Relaxed structures from a DFT study of these cases:
- an O vacancy with added H near the interface of amorphous HfO2 on amorphous In2O3
- an O vacancy near the interface of amorphous HfO2 on amorphous In2O3

They can include metastable forms and reference structures, such as a clean host or a free molecule. Learned potentials proposed many of the starting structures, and made any amorphous part.

A periodic cell (HHf40In52O157, charge +3), relaxed in r2SCAN:
250
Lattice="11 0 0 0 11 0 0 0 26.2338" pbc="T T T"
O 10.887 9.52 0.019
Hf 7.71 8.182 0.233
O 5.837 9.509 0.249
Hf 5.51 5.541 0.298
O 9.514 7.194 0.294
O 1.073 0.864 0.548
O 10.95 4.605 0.454
O 3.83 6.512 0.549
In 9.82 0.255 0.625
O 7.727 0.899 0.732
In 1.758 5.739 0.693
O 2.71 3.72 0.986
O 2.803 9.718 1.12
In 5.728 0.383 1.38
In 0.764 2.915 1.371
In 4.325 8.338 1.442
O 3.784 1.317 1.581
O 6.462 7.268 1.662
O 8.666 9.388 1.672
O 9.911 2.013 1.868
In 10.71 8.387 1.914
In 7.933 2.885 2.016
O 5.563 4.662 2.07
O 1.507 7.347 2.141
In 2.137 0.195 2.444
O 6.103 2.064 2.63
In 4.191 3.115 2.676
O 1.03 4.842 2.895
O 8.207 4.704 3.139
O 0.196 10.25 3.075
O 5.621 10.19 3.208
O 1.38 2.004 3.273
In 7.473 9.187 3.323
In 6.413 5.998 3.443
O 4.263 7.505 3.424
In 10.141 5.381 3.58
O 9.989 7.491 3.733
In 2.359 6.495 3.832
In 10.31 1.453 3.888
O 8.27 1.969 4.057
O 3.512 4.537 4.174
In 6.359 0.959 4.534
O 7.125 7.604 4.523
O 2.706 10.57 4.459
O 4.359 2.014 4.623
In 1.581 3.649 4.639
O 10.432 3.471 4.749
In 4.252 9.064 4.856
O 7.899 10.415 4.941
In 0.82 9.633 5.023
In 8.252 3.663 5.344
O 6.375 5.043 5.391
O 2.244 8.091 5.356
O 1.311 5.621 5.594
In 8.941 7.563 5.63
O 10.756 0.514 5.68
O 9.219 5.531 5.691
In 4.795 3.714 5.799
In 3.228 0.899 6.065
O 5.133 10.695 6.135
O 6.71 2.435 6.172
O 1.877 2.626 6.443
O 10.383 8.918 6.464
O 4.628 7.903 6.643
In 9.034 10.624 6.621
In 10.771 4.942 6.975
In 2.633 6.748 7.042
In 6.013 6.326 7.103
O 7.56 7.877 7.207
O 4.179 5.18 7.262
In 0.371 1.616 7.512
O 4.24 2.302 7.475
O 9.72 3.104 7.471
O 1.937 10.919 7.505
In 6.064 1.363 7.814
In 5.808 9.325 7.803
O 7.476 10.781 8.052
O 1.548 5.053 8.171
O 10.16 6.525 8.261
O 10.193 0.097 8.372
In 2.968 3.63 8.455
In 0.388 9.233 8.473
O 7.282 5.161 8.585
O 1.816 7.707 8.756
In 8.316 7.108 9.024
O 4.835 10.914 8.982
O 5.856 7.678 9.136
In 8.703 3.457 9.31
In 2.773 0.379 9.435
O 1.562 2.191 9.369
O 6.689 2.375 9.564
In 0.665 6.09 9.745
O 9.585 8.821 9.674
In 8.773 10.808 9.966
In 6.021 4.476 10.134
O 10.355 4.455 10.06
O 4.034 4.114 10.176
O 1.366 10.068 10.215
O 9.418 1.792 10.655
In 5.745 0.745 10.807
O 6.952 10.008 10.855
In 0.398 2.985 11.05
O 7.927 7.146 11.139
In 5.891 8.041 11.137
O 3.732 0.799 11.286
O 7.765 4.212 11.299
O 1.634 4.885 11.481
O 0.481 7.286 11.531
In 2.091 8.685 11.504
O 5.646 5.916 11.727
In 9.612 8.199 11.738
In 3.64 5.205 11.977
O 3.67 7.638 12.229
O 9.297 10.208 12.161
In 8.355 2.581 12.416
O 6.806 1.188 12.512
O 1.085 1.799 12.707
In 7.683 5.723 12.771
In 3.2 1.894 12.922
O 10.21 3.758 12.878
In 0.233 5.583 13.01
O 4.508 3.43 13.054
O 5.938 8.794 13.102
O 1.385 9.78 13.11
In 10.802 0.117 13.192
In 7.385 10.319 13.283
O 9.466 6.867 13.426
O 9.361 1.573 13.996
O 3.909 5.652 14.103
O 7.269 3.642 14.187
O 1.512 4.112 14.215
Hf 4.807 7.495 14.205
O 6.448 6.211 14.437
O 3.8 0.741 14.541
Hf 0.155 2.741 14.615
Hf 5.297 4.156 14.801
O 8.745 9.241 14.772
O 0.64 6.435 14.906
In 2.255 10.379 14.89
O 0.601 0.669 15.136
O 7.016 0.383 15.174
Hf 10.269 7.919 15.376
Hf 2.362 5.483 15.54
Hf 8.018 2.254 15.588
O 9.679 3.676 15.681
O 1.064 8.89 15.695
O 5.696 8.296 15.774
O 3.546 3.733 15.908
O 3.237 7.319 15.892
O 5.925 2.6 16.2
O 9.026 6.495 16.249
H 4.57 9.145 16.187
Hf 4.997 0.73 16.252
O 3.817 9.826 16.363
Hf 6.978 6.902 16.492
O 9.242 0.891 16.614
O 0.905 2.584 16.621
O 5.659 5.305 16.637
Hf 8.165 10.169 16.582
O 9.937 9.143 17.036
Hf 9.326 4.757 17.334
Hf 2.245 8.489 17.313
Hf 0.167 0.887 17.424
O 1.899 5.125 17.437
O 8.009 3.234 17.49
O 6.289 10.824 17.498
O 3.644 1.202 17.607
O 7.478 8.467 17.585
Hf 2.599 3.129 17.693
O 1.44 10.365 17.881
Hf 6.241 4.034 18.044
O 0.687 7.425 18.079
O 7.564 5.677 18.249
O 4.429 3.447 18.566
O 10.633 4.499 18.747
O 8.533 10.309 18.832
O 1.511 1.674 18.948
O 10.087 1.595 19.041
Hf 10.145 8.647 19.025
O 3.132 9.002 19.135
Hf 6.57 9.672 19.13
Hf 2.921 0.113 19.381
Hf 1.253 5.834 19.39
O 5.811 7.852 19.403
O 3.177 6.284 19.623
O 2.139 3.894 19.657
O 8.971 7.33 19.859
O 4.94 10.672 19.913
Hf 0.237 2.961 20.147
O 6.124 4.505 20.106
Hf 7.106 6.444 20.289
Hf 8.944 0.613 20.435
O 10.56 10.031 20.379
Hf 4.016 7.721 20.547
O 7.205 1.812 20.575
Hf 4.11 3.663 20.551
O 0.441 7.538 20.574
O 3.688 1.692 20.763
O 7.195 10.241 21.045
O 0.298 4.962 21.158
O 8.463 5.153 21.247
O 1.996 10.73 21.205
O 9.585 2.512 21.34
Hf 5.634 0.773 21.54
O 5.461 6.716 21.563
Hf 7.471 3.503 21.825
Hf 0.886 9.136 21.83
Hf 9.888 6.567 21.869
O 1.105 2.492 21.973
O 3.217 4.732 21.976
O 7.815 7.58 22.024
O 5.387 2.851 22.15
O 2.759 8.063 22.081
O 9.277 0.17 22.39
O 10.012 8.555 22.665
O 4.263 10.931 22.726
Hf 2.498 1.088 22.814
Hf 8.041 9.586 22.902
Hf 1.331 4.472 23.014
O 6.473 4.814 23.158
O 0.649 6.489 23.172
Hf 10.241 1.798 23.286
Hf 6.505 6.822 23.438
O 6.779 0.338 23.497
O 8.222 2.806 23.512
Hf 4.452 4.414 23.616
O 6.162 8.852 23.638
O 0.817 0.566 23.746
O 3.007 2.837 23.805
O 9.215 6.29 23.904
O 1.162 9.025 23.885
O 10.78 3.666 24.007
O 4.597 6.435 24.064
Hf 2.628 7.307 24.073
O 2.512 5.234 24.478
Hf 5.03 10.321 24.544
Hf 10.464 7.889 24.724
O 8.575 9.035 24.813
O 3.138 0.459 24.853
O 3.529 8.932 24.935
O 9.373 1.136 25.013
Hf 7.439 1.789 25.096
In 9.409 4.742 25.321
O 4.991 3.902 25.506
O 6.916 6.565 25.458
O 5.489 1.154 25.568
O 1.249 7.319 25.63
Hf 1.8 10.128 25.581
In 3.551 2.273 25.869
O 7.858 3.597 26.179

A periodic cell (HHf40In52O157, charge +3), relaxed in r2SCAN:
250
Lattice="11 0 0 0 11 0 0 0 26.2338" pbc="T T T"
O 10.917 9.53 0.017
Hf 5.407 5.624 0.213
Hf 7.707 8.207 0.244
O 5.856 9.555 0.237
O 9.523 7.25 0.351
O 1.075 0.898 0.506
O 10.897 4.62 0.463
O 3.733 6.606 0.521
In 9.813 0.242 0.646
O 7.725 0.895 0.732
In 1.692 5.775 0.839
O 2.671 3.763 0.973
O 2.807 9.792 1.109
In 0.737 2.91 1.291
In 5.703 0.439 1.35
In 4.295 8.396 1.468
O 3.766 1.379 1.557
O 6.377 7.381 1.67
O 8.646 9.428 1.688
O 9.886 2.034 1.839
In 10.684 8.447 1.933
In 7.916 2.93 1.985
O 5.478 4.76 2.012
O 1.508 7.48 2.187
In 2.117 0.257 2.428
O 6.07 2.139 2.589
In 4.153 3.196 2.644
O 0.995 4.979 2.89
O 8.142 4.766 3.103
O 0.154 10.341 3.056
O 1.349 2.087 3.233
O 5.544 10.269 3.19
In 7.382 9.253 3.296
In 6.344 6.055 3.41
In 10.069 5.45 3.545
O 4.205 7.59 3.471
O 9.971 7.556 3.749
In 10.277 1.537 3.862
In 2.302 6.61 3.894
O 8.23 2.047 4.042
O 3.465 4.625 4.159
In 6.295 1.056 4.503
O 7.076 7.657 4.489
O 2.644 10.659 4.453
O 4.311 2.105 4.601
In 1.534 3.741 4.601
O 10.389 3.559 4.702
In 4.179 9.165 4.876
O 7.786 10.49 4.926
In 0.748 9.739 5.024
In 8.2 3.736 5.336
O 6.315 5.126 5.384
O 2.163 8.207 5.424
O 1.278 5.707 5.613
In 8.874 7.633 5.606
O 10.662 0.594 5.659
O 9.165 5.602 5.663
In 4.719 3.82 5.79
In 3.149 1.011 6.051
O 5.05 10.798 6.147
O 6.655 2.508 6.153
O 1.795 2.725 6.408
O 10.289 9.014 6.453
In 8.909 10.717 6.599
O 4.544 8.007 6.673
In 10.718 5.041 6.952
In 5.961 6.43 7.089
In 2.561 6.88 7.111
O 7.507 7.97 7.17
O 4.122 5.297 7.277
O 1.849 0.037 7.479
In 0.282 1.714 7.477
O 4.162 2.429 7.456
O 9.655 3.224 7.459
In 5.978 1.465 7.796
In 5.706 9.439 7.816
O 7.362 10.859 8.083
O 1.502 5.194 8.177
O 10.038 0.225 8.328
O 10.039 6.538 8.307
In 0.237 9.379 8.421
In 2.918 3.759 8.485
O 7.234 5.264 8.61
O 1.659 7.862 8.857
O 4.712 0.051 8.997
In 8.205 7.24 9.04
O 5.863 7.784 9.109
O 1.459 2.328 9.311
In 8.647 3.556 9.325
In 2.672 0.554 9.437
O 6.614 2.507 9.526
O 9.478 8.913 9.701
In 0.539 6.095 9.769
In 8.659 10.887 9.986
In 5.968 4.587 10.144
O 1.118 10.373 10.127
O 3.986 4.182 10.216
O 10.311 4.437 10.171
O 9.289 1.861 10.644
In 5.584 0.996 10.791
O 6.689 10.144 10.908
In 0.33 2.87 11.093
In 5.713 8.147 11.119
O 7.763 7.298 11.19
In 1.723 8.808 11.207
O 3.594 1.181 11.275
O 7.677 4.298 11.392
O 1.595 4.932 11.498
O 0.288 7.301 11.505
O 3.498 7.824 11.459
O 5.544 6.041 11.684
In 9.461 8.247 11.836
In 3.592 5.29 12.031
O 9.05 10.26 12.132
H 3.529 7.697 12.429
O 6.66 1.39 12.501
In 8.351 2.648 12.478
O 1.025 1.665 12.732
In 7.478 5.858 12.791
O 10.265 3.68 12.94
In 0.141 5.549 12.937
In 3.098 2.185 13.042
O 5.531 8.877 13.143
O 1.179 9.599 13.062
In 7.062 10.424 13.088
O 4.506 3.723 13.217
O 9.377 6.769 13.431
In 10.491 10.786 13.545
O 3.544 6.494 13.861
O 9.367 1.505 13.998
O 1.763 3.888 14.175
O 7.41 3.508 14.315
O 3.76 0.831 14.483
Hf 0.27 2.604 14.559
O 6.26 6.043 14.563
O 9.313 9.275 14.647
In 2.31 10.29 14.668
O 0.696 6.21 14.845
Hf 4.898 7.841 14.791
Hf 5.539 4.027 14.938
O 7.087 0.155 15.072
O 0.649 0.515 15.182
Hf 10.476 7.783 15.394
Hf 2.497 5.46 15.464
Hf 8.122 2.006 15.644
O 6.708 8.338 15.555
O 9.799 3.419 15.735
O 1.302 8.684 15.673
O 4.023 9.529 15.75
O 3.709 3.832 15.921
Hf 5.018 0.481 16.136
O 6.013 2.352 16.198
O 9.18 6.263 16.252
O 3.624 7.036 16.367
Hf 8.168 9.826 16.494
O 9.293 0.578 16.588
O 1.075 2.446 16.571
Hf 7.241 6.657 16.588
O 5.929 5.065 16.778
O 9.948 8.825 17.047
Hf 0.272 0.776 17.387
Hf 9.459 4.518 17.352
O 1.896 5.018 17.353
Hf 2.439 8.409 17.358
O 6.334 10.558 17.393
O 3.702 0.966 17.503
O 8.14 2.985 17.544
Hf 2.699 3.088 17.643
O 7.548 8.181 17.81
O 1.49 10.244 17.908
O 0.874 7.377 18.099
Hf 6.417 3.781 18.185
O 7.788 5.436 18.369
O 4.546 3.215 18.571
O 10.754 4.368 18.769
O 8.602 10.172 18.809
O 1.629 1.604 18.919
O 10.19 1.496 19.004
Hf 10.254 8.546 19.059
Hf 6.636 9.603 19.14
O 3.318 8.96 19.15
Hf 3.02 0.061 19.389
Hf 1.347 5.752 19.368
O 2.246 3.827 19.606
O 3.263 6.206 19.623
O 5.867 7.827 19.586
O 9.133 7.196 19.922
O 5.054 10.736 19.857
Hf 0.341 2.856 20.133
O 6.171 4.446 20.141
Hf 7.204 6.385 20.295
Hf 9.02 0.534 20.4
O 10.613 9.964 20.398
O 7.274 1.791 20.524
Hf 4.171 3.591 20.542
O 0.563 7.494 20.59
Hf 4.084 7.595 20.642
O 3.714 1.635 20.813
O 7.261 10.222 21.04
O 0.393 4.903 21.141
O 2.068 10.643 21.204
O 9.672 2.428 21.307
O 8.512 5.101 21.321
Hf 5.713 0.734 21.536
O 5.521 6.561 21.643
Hf 7.53 3.444 21.843
O 3.277 4.672 21.949
Hf 9.967 6.512 21.881
Hf 0.951 9.079 21.867
O 1.174 2.426 21.972
O 7.86 7.556 22
O 5.458 2.796 22.148
O 2.821 7.976 22.164
O 9.327 0.118 22.372
O 10.061 8.502 22.681
O 4.333 10.862 22.698
Hf 2.582 1.038 22.793
Hf 8.087 9.541 22.897
Hf 1.393 4.424 23.002
O 6.56 4.726 23.237
O 0.643 6.409 23.206
Hf 10.304 1.724 23.272
O 6.834 0.288 23.484
O 8.317 2.741 23.5
Hf 6.643 6.744 23.472
Hf 4.513 4.391 23.6
O 0.885 0.479 23.723
O 6.214 8.782 23.654
O 3.058 2.807 23.784
O 9.169 6.271 23.917
O 1.198 8.947 23.929
O 10.847 3.597 24.004
O 4.722 6.376 24.202
Hf 2.676 7.264 24.176
O 2.597 5.202 24.419
Hf 5.078 10.282 24.541
O 3.193 0.451 24.824
Hf 10.475 7.859 24.761
O 8.601 9.019 24.818
O 9.419 1.068 25.001
O 3.557 8.928 24.969
Hf 7.483 1.74 25.083
In 9.422 4.661 25.252
O 5.515 1.159 25.524
O 4.978 3.903 25.52
O 6.973 6.544 25.523
Hf 1.813 10.161 25.55
O 1.227 7.229 25.655
In 3.557 2.291 25.847
O 7.894 3.534 26.132

A periodic cell (HHf40In52O157, charge +3), relaxed in r2SCAN:
250
Lattice="11 0 0 0 11 0 0 0 26.2338" pbc="T T T"
O 10.888 9.502 0.005
Hf 7.715 8.148 0.233
Hf 5.507 5.521 0.299
O 9.52 7.187 0.311
O 5.822 9.487 0.259
O 10.949 4.59 0.441
O 1.064 0.858 0.537
O 3.825 6.486 0.547
In 9.821 0.233 0.636
O 7.723 0.875 0.741
In 1.753 5.729 0.699
O 2.707 3.707 0.981
O 2.792 9.723 1.093
In 0.759 2.899 1.346
In 5.719 0.369 1.381
In 4.287 8.323 1.424
O 3.784 1.311 1.579
O 6.452 7.237 1.647
O 8.654 9.376 1.674
O 9.899 2.008 1.862
In 10.711 8.381 1.902
In 7.923 2.88 2.019
O 5.565 4.644 2.073
O 1.523 7.367 2.126
In 2.125 0.194 2.422
O 6.096 2.054 2.63
In 4.181 3.113 2.674
O 1.026 4.873 2.883
O 8.209 4.708 3.122
O 0.182 10.261 3.056
O 5.609 10.21 3.237
O 1.379 2.018 3.257
In 7.458 9.207 3.324
In 6.43 5.987 3.434
O 4.244 7.538 3.425
In 10.131 5.395 3.572
O 10.015 7.51 3.745
In 2.349 6.521 3.834
In 10.309 1.479 3.881
O 8.262 1.984 4.076
O 3.508 4.553 4.167
In 6.344 0.984 4.546
O 7.131 7.604 4.499
O 2.689 10.599 4.459
O 4.359 2.035 4.638
In 1.571 3.677 4.619
O 10.427 3.491 4.733
In 4.234 9.097 4.855
In 0.795 9.657 5.006
O 7.854 10.423 4.969
In 8.261 3.666 5.379
O 6.377 5.049 5.397
O 2.227 8.127 5.364
O 1.303 5.653 5.589
In 8.936 7.585 5.626
O 10.734 0.537 5.672
O 9.212 5.553 5.675
In 4.777 3.743 5.805
In 3.201 0.936 6.069
O 6.704 2.439 6.202
O 5.107 10.729 6.176
O 1.864 2.664 6.419
O 10.364 8.96 6.464
In 8.996 10.659 6.627
O 4.607 7.935 6.658
In 10.761 5.002 6.973
In 6.016 6.355 7.096
In 2.617 6.809 7.054
O 7.551 7.918 7.175
O 4.169 5.227 7.251
O 9.691 3.166 7.448
In 0.353 1.675 7.486
O 4.208 2.345 7.506
O 1.918 10.98 7.521
In 6.026 1.397 7.849
In 5.777 9.355 7.812
O 7.444 10.803 8.131
O 1.55 5.136 8.165
O 10.143 0.177 8.346
O 10.094 6.552 8.279
In 0.347 9.331 8.446
In 2.99 3.727 8.496
O 7.261 5.196 8.608
O 1.765 7.804 8.779
O 4.811 10.941 9.048
In 8.244 7.181 9.052
O 5.952 7.72 9.139
O 1.549 2.285 9.337
In 8.682 3.527 9.299
In 2.749 0.487 9.456
O 6.654 2.419 9.596
In 0.625 6.133 9.733
O 9.53 8.882 9.665
O 10.366 4.475 10.044
In 8.743 10.86 9.966
O 4.017 4.287 10.209
In 6.018 4.523 10.197
O 1.251 10.239 10.192
O 9.384 1.837 10.63
In 5.695 0.824 10.853
In 0.404 3.022 11.033
O 6.793 9.983 11.107
O 7.873 7.246 11.223
In 5.765 8.027 11.172
O 3.69 1.019 11.307
O 7.802 4.31 11.307
In 2.018 8.719 11.288
O 1.654 4.933 11.514
O 0.437 7.311 11.489
O 3.684 7.676 11.661
In 9.597 8.227 11.749
O 5.704 5.957 11.794
In 3.649 5.467 12.022
O 9.276 10.254 12.089
In 8.368 2.669 12.402
O 6.799 1.293 12.52
O 1.073 1.81 12.656
O 10.244 3.764 12.88
In 7.641 5.798 12.859
In 3.159 2.167 12.957
In 0.242 5.587 12.987
O 1.343 9.7 13.019
In 10.831 0.127 13.061
O 4.486 3.69 13.1
H 4.883 9.724 13.118
In 7.441 10.415 13.251
O 5.537 9.052 13.364
O 9.513 6.891 13.452
O 9.329 1.553 13.932
O 7.291 3.743 14.187
O 1.592 4.014 14.232
O 3.927 6.004 14.215
O 3.724 0.894 14.478
Hf 0.161 2.688 14.591
O 6.504 6.32 14.599
O 8.775 9.214 14.718
Hf 5.355 4.319 14.827
O 0.719 6.418 14.841
In 2.233 10.394 14.773
O 0.539 0.6 15.047
Hf 4.734 7.837 15.003
O 6.986 0.327 15.133
Hf 10.352 7.92 15.336
Hf 7.99 2.221 15.542
Hf 2.384 5.449 15.559
O 1.181 8.783 15.626
O 9.697 3.605 15.655
O 3.927 9.633 15.74
O 3.607 3.82 15.932
Hf 4.977 0.611 16.126
O 5.922 2.558 16.121
O 6.215 8.395 16.091
O 9.237 6.435 16.31
O 3.364 7.146 16.397
O 9.177 0.845 16.548
Hf 8.135 10.094 16.541
O 0.919 2.455 16.587
Hf 7.23 6.789 16.615
O 5.762 5.302 16.73
O 10.078 9.341 16.946
Hf 9.41 4.623 17.349
Hf 0.122 0.769 17.376
O 1.759 5.01 17.404
Hf 2.176 8.469 17.381
O 6.246 10.683 17.447
O 3.68 1.079 17.53
O 8.028 3.144 17.456
Hf 2.599 3.072 17.669
O 7.932 8.324 17.814
O 1.548 10.387 17.788
Hf 6.27 3.93 18.051
O 0.611 7.416 18.068
O 7.702 5.535 18.302
O 4.446 3.325 18.549
O 10.641 4.383 18.805
O 8.479 10.386 18.784
O 1.542 1.626 18.92
Hf 9.94 8.583 18.898
O 10.122 1.52 19.019
O 3.171 9.002 19.115
Hf 6.576 9.634 19.122
O 5.862 7.78 19.333
Hf 2.951 0.095 19.365
Hf 1.231 5.777 19.398
O 2.17 3.846 19.636
O 3.143 6.271 19.566
O 9.032 7.179 19.948
O 4.968 10.633 19.918
Hf 0.279 2.869 20.149
O 6.12 4.447 20.09
Hf 7.133 6.375 20.299
O 10.5 9.902 20.274
Hf 8.957 0.572 20.424
Hf 4.123 3.596 20.539
Hf 4.031 7.67 20.505
O 7.214 1.765 20.576
O 0.482 7.425 20.586
O 3.693 1.633 20.768
O 7.216 10.183 21.035
O 0.323 4.876 21.167
O 1.953 10.691 21.175
O 9.613 2.433 21.332
O 8.461 5.076 21.286
O 5.465 6.682 21.532
Hf 5.656 0.717 21.555
Hf 7.467 3.444 21.843
Hf 0.866 9.058 21.756
Hf 9.912 6.489 21.86
O 1.125 2.421 21.982
O 3.233 4.68 21.955
O 7.808 7.527 22.031
O 2.779 8.023 22.038
O 5.392 2.793 22.153
O 9.322 0.091 22.375
O 10.017 8.486 22.641
O 4.263 10.87 22.716
Hf 2.506 1.025 22.809
Hf 8.058 9.525 22.889
Hf 1.351 4.408 23.016
O 6.465 4.773 23.154
O 0.673 6.426 23.171
Hf 10.254 1.731 23.289
Hf 6.491 6.787 23.434
O 6.787 0.301 23.477
O 8.245 2.764 23.518
Hf 4.45 4.375 23.613
O 6.169 8.816 23.641
O 0.838 0.529 23.793
O 3.009 2.792 23.794
O 1.159 8.982 23.836
O 9.238 6.243 23.918
O 10.798 3.598 24.007
O 4.588 6.406 24.038
Hf 2.619 7.269 24.037
O 2.528 5.194 24.468
Hf 5.03 10.278 24.546
Hf 10.468 7.847 24.711
O 3.157 0.428 24.849
O 8.581 8.988 24.802
O 3.517 8.898 24.916
O 9.368 1.073 25.008
Hf 7.443 1.746 25.099
In 9.415 4.675 25.295
O 6.913 6.536 25.449
O 4.99 3.877 25.508
Hf 1.785 10.103 25.535
O 5.495 1.121 25.559
O 1.254 7.296 25.615
In 3.55 2.249 25.864
O 7.862 3.555 26.17

A periodic cell (HHf40In52O157, charge +3), relaxed in r2SCAN:
250
Lattice="11 0 0 0 11 0 0 0 26.2338" pbc="T T T"
O 10.891 9.522 0.018
Hf 7.713 8.186 0.228
O 5.844 9.513 0.244
Hf 5.51 5.546 0.288
O 9.518 7.195 0.29
O 10.951 4.607 0.448
O 1.075 0.866 0.546
O 3.831 6.518 0.545
In 9.823 0.257 0.623
O 7.73 0.901 0.73
In 1.76 5.74 0.688
O 2.711 3.723 0.984
O 2.806 9.717 1.122
In 5.73 0.387 1.375
In 0.765 2.918 1.367
In 4.332 8.342 1.439
O 3.786 1.319 1.578
O 6.462 7.276 1.66
O 8.669 9.389 1.669
O 9.913 2.016 1.866
In 10.71 8.388 1.911
In 7.934 2.886 2.009
O 5.562 4.667 2.062
O 1.504 7.345 2.139
In 2.138 0.197 2.441
O 6.103 2.068 2.627
In 4.193 3.119 2.669
O 1.026 4.839 2.891
O 8.204 4.704 3.138
O 0.196 10.252 3.072
O 5.62 10.19 3.201
O 1.379 2.004 3.271
In 7.472 9.187 3.316
In 6.407 6.003 3.438
O 4.264 7.504 3.421
In 10.139 5.383 3.575
O 9.987 7.492 3.73
In 2.359 6.495 3.827
In 10.31 1.456 3.886
O 8.27 1.969 4.053
O 3.512 4.539 4.168
In 6.357 0.959 4.529
O 7.121 7.606 4.521
O 2.705 10.569 4.455
O 4.357 2.015 4.616
In 1.581 3.649 4.633
O 10.431 3.474 4.753
In 4.25 9.064 4.851
O 7.896 10.414 4.937
In 0.818 9.633 5.019
In 8.244 3.667 5.332
O 6.37 5.046 5.387
O 2.242 8.091 5.352
O 1.31 5.62 5.588
In 8.936 7.564 5.625
O 10.753 0.514 5.677
O 9.211 5.532 5.686
In 4.792 3.714 5.793
In 3.226 0.899 6.058
O 5.132 10.696 6.128
O 6.706 2.437 6.167
O 1.873 2.624 6.438
O 10.379 8.918 6.459
O 4.625 7.905 6.637
In 9.031 10.625 6.617
In 10.767 4.931 6.96
In 2.627 6.745 7.036
In 6.007 6.329 7.098
O 7.557 7.876 7.206
O 4.173 5.181 7.256
In 0.367 1.613 7.508
O 4.237 2.301 7.468
O 9.715 3.099 7.472
O 1.935 10.916 7.496
In 6.062 1.367 7.811
In 5.804 9.329 7.796
O 7.474 10.784 8.048
O 1.537 5.042 8.163
O 10.162 6.519 8.247
O 10.192 0.092 8.37
In 2.961 3.624 8.445
In 0.382 9.224 8.466
O 7.276 5.165 8.586
O 1.81 7.697 8.752
In 8.323 7.101 9.014
O 4.835 10.917 8.977
O 5.838 7.683 9.13
In 8.687 3.455 9.305
In 2.769 0.375 9.424
O 1.552 2.187 9.362
O 6.68 2.386 9.56
In 0.656 6.077 9.737
O 9.582 8.815 9.672
In 8.77 10.806 9.963
In 6.013 4.493 10.138
O 10.332 4.455 10.066
O 4.029 4.12 10.162
O 1.368 10.058 10.203
O 9.4 1.794 10.652
In 5.734 0.756 10.806
O 6.946 10.017 10.845
In 0.375 2.971 11.042
O 7.925 7.138 11.131
In 5.928 8.058 11.122
O 3.719 0.808 11.269
O 7.74 4.221 11.316
O 1.62 4.865 11.471
O 0.466 7.27 11.521
In 2.059 8.68 11.508
O 5.615 5.949 11.726
In 9.606 8.194 11.739
In 3.622 5.182 11.969
O 9.274 10.199 12.159
O 3.573 7.601 12.315
In 8.34 2.585 12.421
O 6.798 1.185 12.511
O 1.06 1.785 12.697
In 7.659 5.732 12.786
In 3.174 1.912 12.896
O 10.198 3.748 12.88
O 4.519 3.421 13.022
In 0.223 5.569 13.001
O 5.878 8.805 13.081
O 1.346 9.775 13.106
In 10.768 0.109 13.207
In 7.356 10.309 13.285
O 9.46 6.855 13.42
O 9.34 1.562 13.996
O 3.91 5.604 14.095
O 7.259 3.642 14.202
O 1.512 4.095 14.205
Hf 4.714 7.47 14.153
O 6.433 6.27 14.437
O 3.791 0.788 14.507
Hf 0.146 2.731 14.612
Hf 5.279 4.106 14.807
O 8.737 9.221 14.767
O 0.641 6.416 14.899
In 2.255 10.394 14.862
O 0.589 0.67 15.14
O 7.003 0.351 15.175
Hf 10.277 7.908 15.367
Hf 2.358 5.467 15.532
Hf 7.992 2.224 15.593
O 9.667 3.647 15.679
O 5.717 8.335 15.729
O 1.046 8.889 15.683
O 3.268 7.311 15.825
O 3.536 3.716 15.904
Hf 4.932 0.648 16.248
O 5.909 2.564 16.202
O 9.033 6.45 16.229
H 5.06 8.884 16.228
O 3.738 9.867 16.317
Hf 7.026 6.852 16.482
O 9.235 0.864 16.612
O 0.902 2.591 16.62
O 5.675 5.284 16.618
Hf 8.16 10.144 16.583
O 9.901 9.068 17.037
Hf 9.334 4.72 17.332
Hf 2.307 8.554 17.26
Hf 0.16 0.896 17.428
O 1.921 5.128 17.435
O 8.009 3.204 17.495
O 6.271 10.784 17.489
O 3.637 1.21 17.633
O 7.419 8.439 17.56
Hf 2.597 3.12 17.7
O 1.377 10.348 17.935
Hf 6.241 4.01 18.035
O 0.752 7.441 18.079
O 7.573 5.66 18.226
O 4.426 3.461 18.563
O 10.65 4.502 18.741
O 8.535 10.29 18.82
O 10.079 1.607 19.035
O 1.504 1.678 18.953
Hf 10.208 8.641 19.025
O 3.164 9.004 19.117
Hf 6.572 9.671 19.138
Hf 2.92 0.115 19.386
Hf 1.277 5.848 19.374
O 5.819 7.853 19.417
O 3.205 6.263 19.647
O 2.143 3.896 19.657
O 8.996 7.331 19.833
O 4.947 10.68 19.918
Hf 0.239 2.97 20.148
O 6.139 4.505 20.094
Hf 7.123 6.444 20.279
Hf 8.951 0.605 20.429
O 10.559 10.038 20.393
Hf 4.113 3.678 20.547
O 7.21 1.813 20.57
O 0.463 7.549 20.577
Hf 4.026 7.721 20.552
O 3.69 1.701 20.761
O 7.203 10.248 21.045
O 0.305 4.972 21.154
O 8.473 5.157 21.241
O 2.005 10.731 21.208
O 9.589 2.513 21.337
Hf 5.639 0.783 21.537
O 5.475 6.707 21.562
Hf 7.48 3.505 21.818
Hf 0.892 9.146 21.84
Hf 9.9 6.572 21.861
O 1.109 2.499 21.974
O 3.22 4.733 21.981
O 7.827 7.585 22.006
O 5.393 2.859 22.144
O 2.769 8.067 22.087
O 9.276 0.176 22.39
O 10.018 8.559 22.667
O 4.269 10.938 22.725
Hf 2.504 1.095 22.813
Hf 8.048 9.589 22.899
Hf 1.335 4.479 23.013
O 6.486 4.812 23.16
O 0.649 6.493 23.176
Hf 10.245 1.801 23.282
Hf 6.523 6.82 23.431
O 6.785 0.339 23.498
O 8.226 2.806 23.507
Hf 4.461 4.416 23.613
O 6.17 8.85 23.632
O 0.821 0.564 23.736
O 3.015 2.839 23.807
O 9.209 6.294 23.895
O 1.17 9.026 23.89
O 10.782 3.671 24.003
O 4.613 6.434 24.068
Hf 2.639 7.309 24.076
O 2.518 5.239 24.478
Hf 5.038 10.322 24.539
Hf 10.47 7.89 24.723
O 8.58 9.039 24.811
O 3.141 0.459 24.851
O 3.538 8.933 24.938
O 9.379 1.14 25.012
Hf 7.445 1.79 25.091
In 9.409 4.746 25.314
O 4.994 3.902 25.504
O 6.923 6.567 25.456
O 5.493 1.156 25.564
O 1.255 7.322 25.63
Hf 1.806 10.127 25.584
In 3.555 2.275 25.866
O 7.861 3.599 26.174
